Relaxed crystal structures

PdGeTe (P213), relaxed in r2SCAN+rVV10:
{"group": "P2_13", "cell": {"a": 6.3}, "sites": [["Pd", "4a", 0.9862, 0.9862, 0.9862], ["Ge", "4a", 0.3798, 0.3798, 0.3798], ["Te", "4a", 0.6264, 0.6264, 0.6264]]}

Pt4Ge3Sb2Te3 (R3), relaxed in r2SCAN+rVV10:
{"group": "R3", "cell": {"a": 8.992, "c": 10.864}, "sites": [["Pt", "3a", 0, 0, 0.9856], ["Pt", "9b", 0.1825, 0.848, 0.3352], ["Ge", "9b", 0.9137, 0.3301, 0.2067], ["Te", "9b", 0.7501, 0.0052, 0.1241], ["Sb", "3a", 0, 0, 0.3775], ["Sb", "3a", 0, 0, 0.6308]]}

Pt4Ge3SiTe4 (R3), relaxed in r2SCAN+rVV10:
{"group": "R3", "cell": {"a": 8.817, "c": 10.871}, "sites": [["Pt", "3a", 0, 0, 0.9856], ["Pt", "9b", 0.1717, 0.8561, 0.3405], ["Ge", "9b", 0.9155, 0.3288, 0.2078], ["Te", "9b", 0.7519, 0.0017, 0.1266], ["Si", "3a", 0, 0, 0.3826], ["Te", "3a", 0, 0, 0.6228]]}

Pt4Ge3Bi2Te3 (R3), relaxed in r2SCAN+rVV10:
{"group": "R3", "cell": {"a": 9.178, "c": 10.776}, "sites": [["Pt", "3a", 0, 0, 0.9856], ["Pt", "9b", 0.1842, 0.85, 0.3364], ["Ge", "9b", 0.9136, 0.3284, 0.2089], ["Te", "9b", 0.7493, 0.0054, 0.1236], ["Bi", "3a", 0, 0, 0.3728], ["Bi", "3a", 0, 0, 0.6395]]}

NiPt3Ge4Te4 (R3), relaxed in r2SCAN+rVV10:
{"group": "R3", "cell": {"a": 8.798, "c": 10.76}, "sites": [["Ni", "3a", 0, 0, 0.9856], ["Pt", "9b", 0.1752, 0.8514, 0.3351], ["Ge", "9b", 0.9097, 0.3293, 0.2075], ["Te", "9b", 0.7574, 0.0012, 0.118], ["Ge", "3a", 0, 0, 0.3756], ["Te", "3a", 0, 0, 0.6201]]}

Pt4Ge3As2Te3 (R3), relaxed in r2SCAN+rVV10:
{"group": "R3", "cell": {"a": 8.736, "c": 10.852}, "sites": [["Pt", "3a", 0, 0, 0.9856], ["Pt", "9b", 0.1822, 0.8463, 0.3341], ["Ge", "9b", 0.9137, 0.3323, 0.2048], ["Te", "9b", 0.7507, 0.0039, 0.1249], ["As", "3a", 0, 0, 0.3874], ["As", "3a", 0, 0, 0.6176]]}

Pt4SnGe3Te4 (R3), relaxed in r2SCAN+rVV10:
{"group": "R3", "cell": {"a": 9.014, "c": 10.851}, "sites": [["Pt", "3a", 0, 0, 0.9856], ["Pt", "9b", 0.1818, 0.8487, 0.3357], ["Ge", "9b", 0.9138, 0.3288, 0.2073], ["Te", "9b", 0.75, 0.0039, 0.124], ["Sn", "3a", 0, 0, 0.3735], ["Te", "3a", 0, 0, 0.6295]]}

Pt4Ge3Sb2Te3 (P-1), relaxed in r2SCAN+rVV10:
{"group": "P-1", "cell": {"a": 6.331, "b": 6.435, "c": 12.701, "alpha": 90.14, "beta": 89.33, "gamma": 89.68}, "sites": [["Pt", "2i", 0.0161, 0.1795, 0.1189], ["Pt", "2i", 0.5011, 0.8273, 0.6219], ["Pt", "2i", 0.9823, 0.6883, 0.373], ["Pt", "2i", 0.5149, 0.3202, 0.8809], ["Sb", "2i", 0.1314, 0.6865, 0.5653], ["Ge", "2i", 0.3669, 0.3251, 0.0633], ["Ge", "2i", 0.8644, 0.1764, 0.9385], ["Ge", "2i", 0.6313, 0.8266, 0.4357], ["Sb", "2i", 0.1245, 0.0576, 0.313], ["Te", "2i", 0.3815, 0.9301, 0.8253], ["Te", "2i", 0.8824, 0.5713, 0.1739], ["Te", "2i", 0.6199, 0.4313, 0.6781]]}

Pt4Ge3Sb2Te3 (P1), relaxed in r2SCAN+rVV10:
{"group": "P1", "cell": {"a": 6.352, "b": 6.328, "c": 6.32, "alpha": 90.52, "beta": 90.52, "gamma": 90.54}, "sites": [["Pt", "1a", 0.978, 0.014, 0.995], ["Pt", "1a", 0.5155, -0.0019, 0.4925], ["Pt", "1a", 0.994, 0.4796, 0.4924], ["Pt", "1a", 0.5171, 0.5114, 0.0103], ["Sb", "1a", 0.3788, 0.3721, 0.3758], ["Sb", "1a", 0.6317, 0.6249, 0.6281], ["Te", "1a", 0.1155, 0.6162, 0.8862], ["Ge", "1a", 0.8671, 0.3713, 0.1292], ["Ge", "1a", 0.6291, 0.8787, 0.1293], ["Te", "1a", 0.3845, 0.1205, 0.8823], ["Ge", "1a", 0.8702, 0.126, 0.624], ["Te", "1a", 0.1128, 0.8788, 0.3803]]}
